Relaxed point defects in NaSbSr3O6 (R-3c)

Each is one defect in a periodic cell, named by the atoms that it adds and removes. Nearby atoms may have rearranged, and its site needn't be the most stable one. Unless it was free, the lattice is the bulk crystal's, which may come from another functional.

One interstitial Li atom (LiNa2O12Sb2Sr6, net moment 0.9 μB), relaxed in r2SCAN with the lattice free:
23
Lattice="5.0105 2.8662 3.8957 -4.9215 2.8344 3.8057 0.0171 -5.7511 3.8873" pbc="T T T"
Na -0.072 -0.109 2.864
O -1.286 -1.605 4.484
O 1.688 -0.266 4.588
O -0.723 1.466 4.567
Sr -3.155 0.163 4.724
Sr 1.275 -2.892 4.796
Sr 1.78 2.591 4.822
O -1.072 -4.52 4.9
O 4.364 1.289 4.914
O -3.349 3.082 4.914
Sb -0.029 -0.037 5.807
O 3.399 -3.172 6.433
O -4.289 -1.423 6.425
Sr 3.376 -0.31 6.497
O 1.177 4.409 6.505
Sr -1.479 2.775 6.677
Sr -1.631 -2.78 6.812
O 0.934 1.365 6.895
O -1.756 0.186 7.043
O 0.581 -1.557 7.288
Li -0.744 -0.428 8.508
Na 1.551 0.067 8.623
Sb 0.088 -0.088 11.478
